Relaxed structures from a DFT study of SiCl2I2 adsorbed on Si-terminated IrSi(011) (axes b < a < c)

They can include metastable forms and reference structures, such as a clean host or a free molecule. Learned potentials proposed many of the starting structures, and made any amorphous part.

A slab (Cl2I2Ir48Si49), relaxed in rev-vdW-DF2 with the first 48 atoms held:
101
Lattice="13.176 0 0 -5.5698 11.9409 0 0 0 27.5" pbc="T T F"
Si 6.923 2.416 6
Si -0.296 2.818 6
Si 2.237 5.401 6
Si 8.194 5.803 6
Si -2.449 8.386 6
Si 3.507 8.788 6
Si 6.04 11.371 6
Si -1.179 11.774 6
Ir 0.398 0.6 6.788
Ir 4.62 2.107 6.788
Ir 8.888 3.585 6.788
Ir -0.066 5.092 6.788
Ir 4.201 6.571 6.788
Ir 8.423 8.078 6.788
Ir -0.485 9.556 6.788
Ir 3.737 11.063 6.788
Ir 6.696 0.194 7.05
Ir 10.963 1.672 7.05
Ir 2.009 3.179 7.05
Ir 6.277 4.657 7.05
Ir -2.677 6.164 7.05
Ir 1.59 7.643 7.05
Ir 5.812 9.15 7.05
Ir -3.096 10.628 7.05
Si 2.703 0.961 7.837
Si 8.66 1.364 7.837
Si 11.193 3.947 7.837
Si 3.973 4.349 7.837
Si 6.506 6.932 7.837
Si -0.713 7.334 7.837
Si 1.82 9.917 7.837
Si 7.777 10.319 7.837
Si 12.434 0.724 8.916
Si 5.215 1.126 8.916
Si 7.747 3.709 8.916
Si 0.528 4.111 8.916
Si 3.061 6.694 8.916
Si 9.018 7.096 8.916
Si -1.625 9.68 8.916
Si 4.331 10.082 8.916
Ir 10.131 0.415 9.704
Ir 1.222 1.894 9.704
Ir 5.444 3.401 9.704
Ir 9.712 4.879 9.704
Ir 0.758 6.386 9.704
Ir 5.025 7.864 9.704
Ir -3.929 9.371 9.704
Ir 0.339 10.849 9.704
Ir 7.525 1.505 9.913
Ir -1.375 2.979 9.912
Ir 2.84 4.491 9.91
Ir 7.114 5.962 9.912
Ir -1.847 7.474 9.914
Ir 2.428 8.949 9.914
Ir 6.64 10.46 9.911
Ir -2.257 11.936 9.905
Si 3.514 2.276 10.746
Si 9.507 2.654 10.746
Si 7.315 8.243 10.744
Si 0.135 8.623 10.749
Si 2.63 11.23 10.749
Si -4.554 11.61 10.735
Si -1.173 5.259 10.753
Si 4.822 5.638 10.75
Si 0.123 2.164 11.887
Si 6.152 2.52 11.885
Si 8.615 5.144 11.883
Si 1.465 5.502 11.883
Si 3.924 8.13 11.885
Si -3.217 8.479 11.885
Si -0.758 11.111 11.88
Si 5.262 11.468 11.88
Ir 6.859 0.305 12.599
Ir 10.994 1.867 12.593
Ir 2.179 3.291 12.593
Ir 6.309 4.854 12.603
Ir -2.511 6.273 12.61
Ir 1.621 7.839 12.601
Ir 5.977 9.256 12.594
Ir -3.067 10.826 12.564
Ir 4.213 1.357 12.807
Ir 8.389 2.901 12.812
Ir -0.472 4.348 12.819
Ir 3.701 5.887 12.813
Ir 8.016 7.332 12.806
Ir -0.985 8.87 12.816
Ir 3.327 10.32 12.815
Ir 7.5 11.851 12.798
Si 9.111 0.664 13.417
Si 1.881 1.064 13.408
Si 4.425 3.644 13.417
Si 10.368 4.059 13.422
Si -0.257 6.633 13.423
Si 5.678 7.048 13.422
Si 8.23 9.619 13.403
Si 0.992 10.032 13.422
Cl 6.028 11.611 16.198
I 1.626 1.436 16.53
I -4.285 9.342 16.553
Si 7.814 11.464 17.169
Cl 7.515 11.509 19.192

A slab (Cl2I2Ir48Si49), relaxed in rev-vdW-DF2 with the first 48 atoms held:
101
Lattice="13.176 0 0 -5.5698 11.9409 0 0 0 27.5" pbc="T T F"
Si 6.923 2.416 6
Si -0.296 2.818 6
Si 2.237 5.401 6
Si 8.194 5.803 6
Si -2.449 8.386 6
Si 3.507 8.788 6
Si 6.04 11.371 6
Si -1.179 11.774 6
Ir 0.398 0.6 6.788
Ir 4.62 2.107 6.788
Ir 8.888 3.585 6.788
Ir -0.066 5.092 6.788
Ir 4.201 6.571 6.788
Ir 8.423 8.078 6.788
Ir -0.485 9.556 6.788
Ir 3.737 11.063 6.788
Ir 6.696 0.194 7.05
Ir 10.963 1.672 7.05
Ir 2.009 3.179 7.05
Ir 6.277 4.657 7.05
Ir -2.677 6.164 7.05
Ir 1.59 7.643 7.05
Ir 5.812 9.15 7.05
Ir -3.096 10.628 7.05
Si 2.703 0.961 7.837
Si 8.66 1.364 7.837
Si 11.193 3.947 7.837
Si 3.973 4.349 7.837
Si 6.506 6.932 7.837
Si -0.713 7.334 7.837
Si 1.82 9.917 7.837
Si 7.777 10.319 7.837
Si 12.434 0.724 8.916
Si 5.215 1.126 8.916
Si 7.747 3.709 8.916
Si 0.528 4.111 8.916
Si 3.061 6.694 8.916
Si 9.018 7.096 8.916
Si -1.625 9.68 8.916
Si 4.331 10.082 8.916
Ir 10.131 0.415 9.704
Ir 1.222 1.894 9.704
Ir 5.444 3.401 9.704
Ir 9.712 4.879 9.704
Ir 0.758 6.386 9.704
Ir 5.025 7.864 9.704
Ir -3.929 9.371 9.704
Ir 0.339 10.849 9.704
Ir 7.523 1.504 9.913
Ir -1.38 2.967 9.895
Ir 2.841 4.491 9.924
Ir 7.114 5.965 9.912
Ir -1.845 7.465 9.908
Ir 2.429 8.953 9.914
Ir 6.642 10.461 9.914
Ir -2.257 11.939 9.911
Si 9.507 2.655 10.734
Si 4.826 5.641 10.748
Si 7.318 8.245 10.75
Si 0.129 8.626 10.741
Si -4.553 11.614 10.738
Si 3.513 2.279 10.754
Si -1.154 5.226 10.795
Si 2.629 11.233 10.754
Si 0.113 2.191 11.864
Si 6.15 2.524 11.881
Si 8.619 5.149 11.886
Si 1.457 5.508 11.881
Si 3.928 8.14 11.883
Si -3.223 8.482 11.875
Si -0.753 11.135 11.88
Si 5.264 11.475 11.88
Ir 6.867 0.32 12.615
Ir 10.994 1.879 12.572
Ir 2.17 3.296 12.623
Ir 6.313 4.86 12.603
Ir -2.502 6.282 12.593
Ir 1.618 7.849 12.59
Ir 5.982 9.266 12.601
Ir -3.067 10.826 12.581
Ir 4.215 1.372 12.82
Ir 8.388 2.901 12.792
Ir 3.7 5.892 12.805
Ir 8.017 7.336 12.816
Ir -0.99 8.893 12.807
Ir 3.334 10.33 12.82
Ir 7.501 11.867 12.795
Ir -0.466 4.376 12.958
Si 9.123 0.674 13.433
Si 1.881 1.065 13.4
Si 4.441 3.657 13.425
Si -0.276 6.692 13.418
Si 5.679 7.052 13.417
Si 8.232 9.625 13.414
Si 0.995 10.043 13.41
Si 10.354 4.068 13.452
I 0.576 3.566 15.504
I 9.76 4.143 16.334
Cl -0.857 6.755 16.853
Si -1.072 4.713 17.064
Cl -0.863 4.227 19.053

A slab (Cl2I2Ir48Si49), relaxed in rev-vdW-DF2 with the first 48 atoms held:
101
Lattice="13.176 0 0 -5.5698 11.9409 0 0 0 27.5" pbc="T T F"
Si 6.923 2.416 6
Si -0.296 2.818 6
Si 2.237 5.401 6
Si 8.194 5.803 6
Si -2.449 8.386 6
Si 3.507 8.788 6
Si 6.04 11.371 6
Si -1.179 11.774 6
Ir 0.398 0.6 6.788
Ir 4.62 2.107 6.788
Ir 8.888 3.585 6.788
Ir -0.066 5.092 6.788
Ir 4.201 6.571 6.788
Ir 8.423 8.078 6.788
Ir -0.485 9.556 6.788
Ir 3.737 11.063 6.788
Ir 6.696 0.194 7.05
Ir 10.963 1.672 7.05
Ir 2.009 3.179 7.05
Ir 6.277 4.657 7.05
Ir -2.677 6.164 7.05
Ir 1.59 7.643 7.05
Ir 5.812 9.15 7.05
Ir -3.096 10.628 7.05
Si 2.703 0.961 7.837
Si 8.66 1.364 7.837
Si 11.193 3.947 7.837
Si 3.973 4.349 7.837
Si 6.506 6.932 7.837
Si -0.713 7.334 7.837
Si 1.82 9.917 7.837
Si 7.777 10.319 7.837
Si 12.434 0.724 8.916
Si 5.215 1.126 8.916
Si 7.747 3.709 8.916
Si 0.528 4.111 8.916
Si 3.061 6.694 8.916
Si 9.018 7.096 8.916
Si -1.625 9.68 8.916
Si 4.331 10.082 8.916
Ir 10.131 0.415 9.704
Ir 1.222 1.894 9.704
Ir 5.444 3.401 9.704
Ir 9.712 4.879 9.704
Ir 0.758 6.386 9.704
Ir 5.025 7.864 9.704
Ir -3.929 9.371 9.704
Ir 0.339 10.849 9.704
Ir 7.529 1.508 9.911
Ir -1.375 2.981 9.924
Ir 2.842 4.493 9.914
Ir 7.114 5.961 9.913
Ir -1.847 7.476 9.912
Ir 2.428 8.949 9.914
Ir 6.634 10.451 9.895
Ir -2.269 11.931 9.907
Si 3.518 2.27 10.741
Si -1.173 5.265 10.748
Si 7.318 8.246 10.734
Si 0.134 8.624 10.749
Si 2.636 11.231 10.738
Si 9.511 2.654 10.754
Si 4.824 5.638 10.754
Si -4.591 11.612 10.794
Si 0.13 2.155 11.881
Si 6.164 2.532 11.879
Si 8.619 5.147 11.881
Si 1.472 5.507 11.882
Si 3.929 8.128 11.88
Si -3.222 8.494 11.886
Si -0.766 11.112 11.875
Si 5.298 11.476 11.864
Ir 6.862 0.303 12.581
Ir 11.001 1.867 12.622
Ir 2.184 3.291 12.59
Ir 6.318 4.865 12.614
Ir -2.509 6.282 12.604
Ir 1.624 7.845 12.601
Ir 5.987 9.264 12.573
Ir -3.064 10.835 12.591
Ir 4.233 1.368 12.806
Ir 8.393 2.906 12.819
Ir -0.47 4.35 12.804
Ir 3.707 5.894 12.82
Ir 8.014 7.335 12.793
Ir -0.986 8.873 12.815
Ir 3.339 10.321 12.796
Ir 7.524 11.875 12.957
Si 9.101 0.661 13.4
Si 1.937 1.085 13.417
Si 4.436 3.653 13.41
Si 10.367 4.076 13.425
Si -0.255 6.634 13.417
Si 5.685 7.059 13.433
Si 0.998 10.036 13.414
Si 8.241 9.61 13.454
I 11.925 0.542 15.503
I 8.568 9.109 16.339
Cl 2.255 0.594 16.826
Si -5.074 11.479 17.057
Cl 7.591 11.478 19.051

A slab (Cl2I2Ir48Si49), relaxed in rev-vdW-DF2 with the first 48 atoms held:
101
Lattice="13.176 0 0 -5.5698 11.9409 0 0 0 27.5" pbc="T T F"
Si 6.923 2.416 6
Si -0.296 2.818 6
Si 2.237 5.401 6
Si 8.194 5.803 6
Si -2.449 8.386 6
Si 3.507 8.788 6
Si 6.04 11.371 6
Si -1.179 11.774 6
Ir 0.398 0.6 6.788
Ir 4.62 2.107 6.788
Ir 8.888 3.585 6.788
Ir -0.066 5.092 6.788
Ir 4.201 6.571 6.788
Ir 8.423 8.078 6.788
Ir -0.485 9.556 6.788
Ir 3.737 11.063 6.788
Ir 6.696 0.194 7.05
Ir 10.963 1.672 7.05
Ir 2.009 3.179 7.05
Ir 6.277 4.657 7.05
Ir -2.677 6.164 7.05
Ir 1.59 7.643 7.05
Ir 5.812 9.15 7.05
Ir -3.096 10.628 7.05
Si 2.703 0.961 7.837
Si 8.66 1.364 7.837
Si 11.193 3.947 7.837
Si 3.973 4.349 7.837
Si 6.506 6.932 7.837
Si -0.713 7.334 7.837
Si 1.82 9.917 7.837
Si 7.777 10.319 7.837
Si 12.434 0.724 8.916
Si 5.215 1.126 8.916
Si 7.747 3.709 8.916
Si 0.528 4.111 8.916
Si 3.061 6.694 8.916
Si 9.018 7.096 8.916
Si -1.625 9.68 8.916
Si 4.331 10.082 8.916
Ir 10.131 0.415 9.704
Ir 1.222 1.894 9.704
Ir 5.444 3.401 9.704
Ir 9.712 4.879 9.704
Ir 0.758 6.386 9.704
Ir 5.025 7.864 9.704
Ir -3.929 9.371 9.704
Ir 0.339 10.849 9.704
Ir 7.529 1.5 9.918
Ir -1.373 2.981 9.915
Ir 2.836 4.484 9.909
Ir 7.109 5.964 9.916
Ir -1.848 7.475 9.911
Ir 2.427 8.948 9.901
Ir 6.644 10.463 9.907
Ir -2.26 11.935 9.913
Si 7.323 8.245 10.744
Si 0.132 8.631 10.737
Si 3.518 2.275 10.75
Si 9.507 2.656 10.751
Si -1.169 5.261 10.751
Si 4.798 5.647 10.784
Si 2.645 11.216 10.785
Si -4.553 11.612 10.754
Si 0.139 2.179 11.884
Si 6.168 2.527 11.875
Si 8.62 5.163 11.879
Si 1.492 5.517 11.874
Si 3.935 8.157 11.876
Si -3.211 8.509 11.88
Si -0.749 11.138 11.877
Si 5.275 11.494 11.882
Ir 6.877 0.321 12.622
Ir 11.006 1.889 12.606
Ir 2.193 3.313 12.611
Ir 6.315 4.872 12.613
Ir -2.499 6.293 12.601
Ir 1.627 7.871 12.567
Ir 6.004 9.285 12.585
Ir -3.052 10.845 12.607
Ir 4.222 1.377 12.818
Ir 8.397 2.924 12.819
Ir -0.455 4.369 12.819
Ir 8.035 7.353 12.817
Ir -0.979 8.888 12.808
Ir 7.515 11.879 12.823
Ir 3.713 5.927 12.894
Ir 3.352 10.338 12.893
Si 9.122 0.704 13.428
Si 1.889 1.097 13.428
Si 4.457 3.652 13.411
Si 10.38 4.083 13.416
Si -0.25 6.657 13.402
Si 5.722 7.07 13.403
Si 8.248 9.64 13.421
Si 0.987 10.055 13.412
I 2.546 5.725 15.892
I 4.124 9.418 15.889
Cl 0.618 8.745 16.845
Si 2.499 7.934 17.008
Cl 2.955 7.724 18.997

A slab (Cl2I2Ir48Si49), relaxed in rev-vdW-DF2 with the first 48 atoms held:
101
Lattice="13.176 0 0 -5.5698 11.9409 0 0 0 27.5" pbc="T T F"
Si 6.923 2.416 6
Si -0.296 2.818 6
Si 2.237 5.401 6
Si 8.194 5.803 6
Si -2.449 8.386 6
Si 3.507 8.788 6
Si 6.04 11.371 6
Si -1.179 11.774 6
Ir 0.398 0.6 6.788
Ir 4.62 2.107 6.788
Ir 8.888 3.585 6.788
Ir -0.066 5.092 6.788
Ir 4.201 6.571 6.788
Ir 8.423 8.078 6.788
Ir -0.485 9.556 6.788
Ir 3.737 11.063 6.788
Ir 6.696 0.194 7.05
Ir 10.963 1.672 7.05
Ir 2.009 3.179 7.05
Ir 6.277 4.657 7.05
Ir -2.677 6.164 7.05
Ir 1.59 7.643 7.05
Ir 5.812 9.15 7.05
Ir -3.096 10.628 7.05
Si 2.703 0.961 7.837
Si 8.66 1.364 7.837
Si 11.193 3.947 7.837
Si 3.973 4.349 7.837
Si 6.506 6.932 7.837
Si -0.713 7.334 7.837
Si 1.82 9.917 7.837
Si 7.777 10.319 7.837
Si 12.434 0.724 8.916
Si 5.215 1.126 8.916
Si 7.747 3.709 8.916
Si 0.528 4.111 8.916
Si 3.061 6.694 8.916
Si 9.018 7.096 8.916
Si -1.625 9.68 8.916
Si 4.331 10.082 8.916
Ir 10.131 0.415 9.704
Ir 1.222 1.894 9.704
Ir 5.444 3.401 9.704
Ir 9.712 4.879 9.704
Ir 0.758 6.386 9.704
Ir 5.025 7.864 9.704
Ir -3.929 9.371 9.704
Ir 0.339 10.849 9.704
Ir 7.528 1.509 9.911
Ir -1.375 2.976 9.913
Ir 2.84 4.489 9.913
Ir 7.114 5.963 9.913
Ir -1.855 7.464 9.897
Ir 2.418 8.946 9.911
Ir 6.644 10.463 9.91
Ir -2.258 11.936 9.919
Si 3.515 2.277 10.749
Si -1.168 5.257 10.742
Si 4.822 5.637 10.749
Si 7.323 8.245 10.738
Si 2.632 11.229 10.734
Si -4.55 11.612 10.749
Si 9.511 2.652 10.753
Si 0.093 8.63 10.796
Si 0.128 2.167 11.884
Si 6.159 2.519 11.882
Si 8.617 5.143 11.88
Si 1.472 5.5 11.879
Si 3.922 8.121 11.873
Si -3.19 8.49 11.865
Si -0.751 11.11 11.884
Si 5.283 11.488 11.878
Ir 6.875 0.302 12.581
Ir 11.004 1.877 12.616
Ir 2.182 3.294 12.604
Ir 6.312 4.856 12.602
Ir -2.501 6.282 12.58
Ir 1.619 7.845 12.587
Ir 5.98 9.258 12.578
Ir -3.063 10.823 12.607
Ir 4.218 1.361 12.807
Ir 8.395 2.908 12.818
Ir -0.473 4.353 12.813
Ir 3.704 5.886 12.814
Ir 8.026 7.334 12.796
Ir 3.349 10.314 12.791
Ir 7.509 11.862 12.816
Ir -0.962 8.904 12.962
Si 9.121 0.662 13.411
Si 1.879 1.088 13.424
Si 4.435 3.646 13.419
Si 10.371 4.071 13.431
Si -0.244 6.628 13.411
Si 5.688 7.049 13.414
Si 8.22 9.617 13.4
Si 1.059 10.043 13.448
I -2.139 9.45 15.545
Cl -0.064 6.497 16.633
I 1.721 9.731 16.601
Si -0.375 8.494 17.072
Cl -0.846 8.652 19.065
